Relaxed crystal structures

TiVC2 (P63/mmc), no spin, relaxed in r2SCAN:
{"group": "P6_3/mmc", "cell": {"a": 2.994, "c": 9.766}, "sites": [["C", "4f", "1/3", "2/3", 0.6293], ["V", "2c", "1/3", "2/3", 0.25], ["Ti", "2a", 0, 0, 0]]}

ScMnC2 (P63/mmc), no spin, relaxed in r2SCAN:
{"group": "P6_3/mmc", "cell": {"a": 3.221, "c": 8.93}, "sites": [["C", "4f", "1/3", "2/3", 0.6661], ["Mn", "2c", "1/3", "2/3", 0.25], ["Sc", "2a", 0, 0, 0]]}

MnAlC2 (P63/mmc), relaxed in r2SCAN:
{"group": "P6_3/mmc", "cell": {"a": 2.826, "c": 9.944}, "sites": [["C", "4f", "1/3", "2/3", 0.6312], ["Mn", "2c", "1/3", "2/3", 0.25], ["Al", "2a", 0, 0, 0]]}

MnAlC2 (P63/mmc), no spin, relaxed in r2SCAN:
{"group": "P6_3/mmc", "cell": {"a": 2.785, "c": 9.992}, "sites": [["C", "4f", "1/3", "2/3", 0.6315], ["Mn", "2c", "1/3", "2/3", 0.25], ["Al", "2a", 0, 0, 0]]}
